Relaxed structures from a DFT study of an adatom of Au on free-standing monolayer GaTe

They can include metastable forms and reference structures, such as a clean host or a free molecule. Learned potentials proposed many of the starting structures, and made any amorphous part.

A slab (AuGa72Te72, charge +1), relaxed in rev-vdW-DF2:
145
Lattice="24.6431 0 0 -12.3216 21.3416 0 0 0 21" pbc="T T F"
Te 8.191 2.376 7.725
Te 12.291 2.376 7.701
Te 16.383 2.367 7.681
Te 20.553 2.442 7.721
Te 6.152 5.932 7.745
Te 10.25 5.939 7.715
Te 14.354 5.942 7.698
Te 18.476 5.957 7.714
Te -4.099 9.482 7.73
Te 0.01 9.486 7.744
Te 8.207 9.494 7.738
Te 12.309 9.501 7.724
Te 16.425 9.501 7.705
Te -6.16 13.043 7.733
Te -2.05 13.034 7.735
Te 2.062 13.045 7.742
Te 14.377 13.053 7.728
Te -4.113 16.594 7.735
Te -0.003 16.589 7.729
Te -6.165 20.149 7.731
Te -2.067 20.149 7.707
Te 2.023 20.144 7.708
Te 6.115 20.145 7.728
Te 4.09 2.378 7.771
Te -2.028 5.921 7.771
Te 2.054 5.907 7.776
Te 4.107 9.482 7.752
Te 6.168 13.052 7.761
Te 10.257 13.055 7.753
Te -8.224 16.604 7.764
Te 4.112 16.6 7.752
Te 8.241 16.617 7.82
Te 12.308 16.63 7.849
Te -0.002 2.318 7.897
Te -10.29 20.167 7.862
Te 10.286 20.165 7.927
Ga 20.474 0.064 8.887
Ga 18.432 3.572 8.917
Ga 4.147 0.013 9.049
Ga 8.213 0.002 8.998
Ga 12.292 0.007 8.982
Ga 16.369 0.011 8.98
Ga 6.156 3.566 9.03
Ga 10.244 3.569 8.993
Ga 14.333 3.574 8.973
Ga -4.098 7.119 9.011
Ga 0.025 7.132 9.044
Ga 4.11 7.114 9.039
Ga 8.207 7.122 9.015
Ga 12.301 7.125 8.992
Ga 16.399 7.136 8.976
Ga -2.047 10.668 9.019
Ga 2.061 10.676 9.027
Ga 6.16 10.67 9.03
Ga 10.259 10.675 9.02
Ga 14.371 10.676 8.999
Ga 18.481 10.668 9.001
Ga -8.211 14.222 9.024
Ga -4.103 14.222 9.013
Ga 0 14.22 9.016
Ga 4.107 14.223 9.034
Ga 12.325 14.202 9.032
Ga -6.156 17.785 9.027
Ga -2.058 17.785 9.003
Ga 2.039 17.78 9.009
Ga 6.152 17.775 9.041
Ga -2.042 3.584 9.092
Ga 2.07 3.562 9.098
Ga 8.213 14.219 9.063
Ga -10.241 17.778 9.099
Ga 10.261 17.77 9.169
Ga -12.294 21.324 9.243
Ga 20.036 0.184 11.316
Ga 12.286 0.01 11.438
Ga 16.298 0.013 11.439
Ga 10.241 3.572 11.449
Ga 14.303 3.582 11.432
Ga 18.269 3.609 11.368
Ga 12.299 7.125 11.449
Ga 16.389 7.138 11.431
Ga 4.232 0.014 11.497
Ga 8.246 0.003 11.454
Ga -2.026 3.627 11.549
Ga 6.164 3.571 11.488
Ga -4.098 7.119 11.466
Ga 4.116 7.116 11.497
Ga 8.211 7.122 11.472
Ga 0.041 7.153 11.499
Ga -2.048 10.665 11.477
Ga 2.065 10.685 11.484
Ga 6.16 10.666 11.487
Ga 10.259 10.669 11.478
Ga 14.382 10.653 11.456
Ga 18.484 10.662 11.458
Ga 12.353 14.144 11.482
Ga -8.197 14.205 11.481
Ga -4.098 14.217 11.469
Ga 0 14.218 11.473
Ga 4.108 14.222 11.49
Ga 8.21 14.212 11.521
Ga -6.136 17.779 11.486
Ga -2.051 17.782 11.46
Ga 2.032 17.775 11.466
Ga 6.141 17.762 11.496
Ga 2.074 3.559 11.557
Ga 10.289 17.688 11.629
Ga -10.207 17.76 11.552
Ga -12.185 21.256 11.709
Te 8.219 2.37 12.745
Te 12.289 2.376 12.726
Te 16.341 2.375 12.735
Te 10.265 5.932 12.742
Te 14.356 5.937 12.723
Te 18.446 5.932 12.703
Te -4.113 9.478 12.75
Te 12.323 9.484 12.74
Te 16.431 9.474 12.741
Te -0.008 16.592 12.749
Te -2.043 20.154 12.742
Te 1.99 20.153 12.745
Te -0.006 2.374 12.849
Te 4.142 2.371 12.804
Te 2.066 5.946 12.802
Te 6.173 5.937 12.769
Te -2.023 6.002 12.786
Te 0.014 9.514 12.774
Te 4.108 9.49 12.77
Te 8.215 9.484 12.763
Te -6.144 13.02 12.751
Te -2.051 13.034 12.755
Te 6.15 13.032 12.782
Te 10.275 13.028 12.782
Te 14.408 12.995 12.768
Te 2.054 13.052 12.768
Te 12.395 16.48 12.796
Te -8.158 16.558 12.793
Te -4.086 16.586 12.752
Te 4.084 16.603 12.768
Te 8.167 16.583 12.837
Te -10.044 20.134 12.842
Te -6.073 20.147 12.776
Te 6.01 20.159 12.791
Te 20.42 2.726 12.9
Au 21.62 0.408 13.225
Te 10.867 19.734 13.319

A slab (AuGa72Te72, net moment 1 μB), relaxed in rev-vdW-DF2:
145
Lattice="24.6431 0 0 -12.3216 21.3416 0 0 0 21" pbc="T T F"
Te 20.546 2.46 7.787
Te 6.091 20.103 7.79
Te -0.001 2.347 7.942
Te 4.1 2.373 7.883
Te 8.209 2.373 7.87
Te 12.318 2.375 7.866
Te 16.428 2.372 7.91
Te -2.039 5.933 7.893
Te 2.057 5.919 7.878
Te 6.161 5.928 7.871
Te 10.264 5.93 7.866
Te 14.37 5.929 7.866
Te 18.475 5.948 7.89
Te -4.105 9.49 7.861
Te 0.004 9.488 7.858
Te 4.11 9.483 7.871
Te 8.215 9.485 7.87
Te 12.318 9.488 7.869
Te 16.425 9.496 7.853
Te -6.164 13.046 7.868
Te -2.054 13.042 7.863
Te 2.053 13.037 7.859
Te 6.17 13.043 7.878
Te 10.263 13.047 7.883
Te 14.375 13.047 7.864
Te -8.225 16.605 7.885
Te -4.112 16.6 7.868
Te -0.004 16.594 7.861
Te 4.11 16.584 7.889
Te 8.235 16.61 7.94
Te 12.309 16.609 7.938
Te -10.282 20.162 7.938
Te -6.165 20.153 7.864
Te -2.064 20.153 7.853
Te 2.035 20.153 7.89
Te 10.317 20.128 7.97
Ga 20.502 0.021 8.989
Ga 12.296 0.004 9.142
Ga 10.263 3.56 9.145
Ga -4.101 7.127 9.149
Ga 8.213 7.115 9.148
Ga 12.316 7.116 9.145
Ga 16.412 7.135 9.141
Ga -6.162 10.671 9.139
Ga -2.048 10.671 9.14
Ga 2.054 10.67 9.142
Ga 14.374 10.676 9.139
Ga -4.106 14.227 9.142
Ga 0.002 14.223 9.14
Ga -2.055 17.785 9.139
Ga 2.045 17.772 9.148
Ga -4.112 21.339 9.139
Ga 4.124 0.005 9.165
Ga -2.059 3.563 9.177
Ga 2.059 3.561 9.181
Ga 6.158 3.559 9.152
Ga 14.36 3.566 9.157
Ga 18.498 3.554 9.156
Ga 0.018 7.129 9.152
Ga 4.109 7.112 9.151
Ga 6.163 10.669 9.151
Ga 10.265 10.672 9.152
Ga 4.104 14.207 9.151
Ga 8.214 14.221 9.181
Ga 12.325 14.211 9.164
Ga 16.426 14.228 9.152
Ga -10.263 17.781 9.198
Ga -6.163 17.787 9.152
Ga 6.152 17.785 9.176
Ga 4.119 21.33 9.157
Ga 0.02 0.004 9.278
Ga 10.273 17.766 9.277
Ga 19.086 0.838 10.946
Ga 4.154 0.002 11.617
Ga 12.279 0.003 11.594
Ga -2.055 3.576 11.639
Ga 2.056 3.557 11.638
Ga 6.159 3.56 11.609
Ga 10.261 3.561 11.602
Ga 14.351 3.571 11.612
Ga 18.47 3.603 11.644
Ga -4.094 7.138 11.603
Ga 0.025 7.141 11.605
Ga 4.111 7.112 11.608
Ga 8.214 7.114 11.604
Ga 12.315 7.117 11.602
Ga 16.404 7.151 11.593
Ga -6.159 10.672 11.597
Ga -2.047 10.674 11.598
Ga 2.054 10.671 11.599
Ga 6.164 10.668 11.608
Ga 10.264 10.67 11.609
Ga 14.379 10.67 11.596
Ga -8.21 14.222 11.609
Ga -4.103 14.226 11.597
Ga 0 14.219 11.598
Ga 4.097 14.195 11.605
Ga 8.216 14.226 11.638
Ga 12.343 14.187 11.617
Ga -6.154 17.784 11.61
Ga -2.055 17.783 11.597
Ga 2.038 17.76 11.603
Ga 6.143 17.774 11.637
Ga -4.104 21.339 11.596
Ga 4.058 21.328 11.645
Ga -10.249 17.774 11.654
Ga 10.306 17.775 11.737
Ga -12.293 21.312 11.737
Au 8.349 21.268 12.73
Te -0.004 2.389 12.927
Te 4.12 2.372 12.901
Te 8.214 2.368 12.877
Te 12.308 2.369 12.885
Te 16.406 2.384 12.901
Te 2.06 5.939 12.897
Te 6.165 5.93 12.886
Te 10.266 5.929 12.882
Te 14.37 5.941 12.885
Te -2.027 5.972 12.875
Te 18.46 6.002 12.875
Te -4.103 9.501 12.882
Te 0.007 9.502 12.887
Te 4.106 9.485 12.88
Te 8.215 9.48 12.886
Te 12.324 9.486 12.877
Te 16.426 9.501 12.884
Te -6.152 13.038 12.877
Te -2.052 13.041 12.876
Te 2.044 13.029 12.886
Te 6.155 13.031 12.896
Te 10.274 13.031 12.901
Te 14.395 13.016 12.894
Te 12.372 16.519 12.922
Te -8.187 16.582 12.903
Te -4.1 16.594 12.877
Te -0.013 16.586 12.882
Te 4.081 16.555 12.877
Te 8.196 16.594 12.927
Te 1.979 20.137 12.876
Te -10.173 20.151 12.923
Te -6.128 20.152 12.895
Te -2.068 20.151 12.884
Te 20.545 2.626 13.08
Te 5.949 20.022 13.074
Te 10.584 19.973 13.213

A slab (AuGa72Te72, charge -1), relaxed in rev-vdW-DF2:
145
Lattice="24.6431 0 0 -12.3216 21.3416 0 0 0 21" pbc="T T F"
Te 4.099 2.391 7.017
Te 8.209 2.368 7.035
Te 12.322 2.37 7.028
Te 16.435 2.368 7.038
Te 20.544 2.39 7.021
Te 6.157 5.929 7.035
Te 10.267 5.929 7.028
Te 14.377 5.928 7.029
Te 18.486 5.929 7.037
Te 4.104 9.487 7.049
Te 8.212 9.489 7.035
Te 12.322 9.492 7.036
Te 16.431 9.489 7.037
Te 10.249 13.041 7.021
Te 14.394 13.041 7.021
Te -6.148 20.139 7.019
Te 6.15 20.139 7.022
Te -2.054 20.153 7.036
Te 2.055 20.153 7.037
Te 0 2.333 7.122
Te -2.048 5.916 7.058
Te 2.047 5.917 7.057
Te -4.105 9.486 7.05
Te -0.001 9.484 7.054
Te -2.054 13.043 7.055
Te 2.054 13.043 7.054
Te -6.168 13.053 7.059
Te 6.168 13.054 7.058
Te -8.248 16.618 7.121
Te -4.12 16.6 7.059
Te 0 16.597 7.05
Te 4.12 16.6 7.059
Te 8.247 16.618 7.122
Te 12.321 16.616 7.137
Te -10.281 20.149 7.135
Te 10.28 20.149 7.136
Ga 4.144 0.022 8.344
Ga 20.501 0.021 8.347
Ga 2.065 3.546 8.348
Ga 22.579 3.546 8.35
Ga 6.148 3.553 8.307
Ga 10.266 3.556 8.303
Ga 14.377 3.556 8.305
Ga 18.495 3.553 8.311
Ga -4.105 7.109 8.321
Ga 0 7.11 8.334
Ga 4.105 7.109 8.319
Ga 8.212 7.116 8.308
Ga 12.322 7.116 8.304
Ga 16.431 7.116 8.31
Ga -6.165 10.675 8.321
Ga -2.053 10.671 8.329
Ga 2.053 10.671 8.328
Ga 6.164 10.675 8.32
Ga 10.265 10.684 8.309
Ga 14.378 10.684 8.309
Ga -4.11 14.23 8.335
Ga 0 14.227 8.329
Ga 4.11 14.23 8.335
Ga 8.229 14.224 8.349
Ga 12.321 14.19 8.346
Ga 16.414 14.225 8.349
Ga -6.166 17.799 8.348
Ga -2.059 17.786 8.321
Ga 2.059 17.786 8.321
Ga -4.117 21.332 8.308
Ga 0 21.338 8.31
Ga 4.117 21.332 8.311
Ga 6.165 17.799 8.351
Ga 10.288 17.798 8.447
Ga 14.356 17.798 8.447
Ga 12.322 21.317 8.446
Ga 2.07 3.547 10.807
Ga 6.147 3.549 10.765
Ga 18.496 3.549 10.769
Ga 22.574 3.547 10.808
Ga 10.267 3.556 10.76
Ga 14.376 3.556 10.761
Ga 0 7.109 10.791
Ga 4.108 7.11 10.776
Ga 8.211 7.116 10.766
Ga 12.322 7.115 10.76
Ga 16.432 7.116 10.768
Ga 20.535 7.11 10.779
Ga -2.054 10.67 10.786
Ga 2.054 10.67 10.785
Ga 6.164 10.672 10.777
Ga 10.268 10.686 10.766
Ga 14.375 10.685 10.767
Ga 18.479 10.672 10.779
Ga -4.112 14.23 10.792
Ga 0 14.228 10.786
Ga 4.112 14.23 10.792
Ga 8.23 14.221 10.807
Ga 16.413 14.221 10.807
Ga 12.321 14.287 10.812
Ga -6.162 17.803 10.807
Ga -2.057 17.787 10.778
Ga 2.056 17.787 10.779
Ga 6.162 17.803 10.809
Ga -8.267 21.311 10.81
Ga -4.119 21.334 10.766
Ga 0 21.338 10.767
Ga 4.121 21.334 10.769
Ga 8.27 21.309 10.813
Ga 10.291 17.799 10.919
Ga 14.353 17.799 10.919
Ga 12.322 21.315 10.918
Te 8.215 2.372 12.031
Te 12.321 2.374 12.037
Te 16.427 2.372 12.034
Te 6.165 5.924 12.041
Te 10.27 5.927 12.036
Te 14.372 5.927 12.037
Te 18.478 5.924 12.044
Te 8.22 9.483 12.043
Te 12.321 9.484 12.033
Te 16.422 9.483 12.044
Te -2.055 20.162 12.043
Te 2.055 20.162 12.044
Te 0.001 2.397 12.098
Te 4.127 2.377 12.074
Te 20.518 2.376 12.076
Te -2.06 5.933 12.066
Te 2.061 5.933 12.065
Te -4.111 9.483 12.053
Te 0 9.487 12.062
Te 4.111 9.483 12.052
Te -6.16 13.034 12.066
Te -2.052 13.041 12.063
Te 2.052 13.041 12.062
Te 6.16 13.034 12.066
Te 10.272 13.023 12.074
Te 14.371 13.023 12.074
Te -8.192 16.587 12.1
Te -4.1 16.603 12.065
Te 0 16.603 12.053
Te 4.1 16.602 12.066
Te 8.192 16.586 12.1
Te -6.145 20.17 12.073
Te 6.147 20.17 12.076
Te 12.322 16.602 12.238
Te -10.271 20.155 12.241
Te 10.274 20.154 12.243
Au 12.331 18.976 13.983
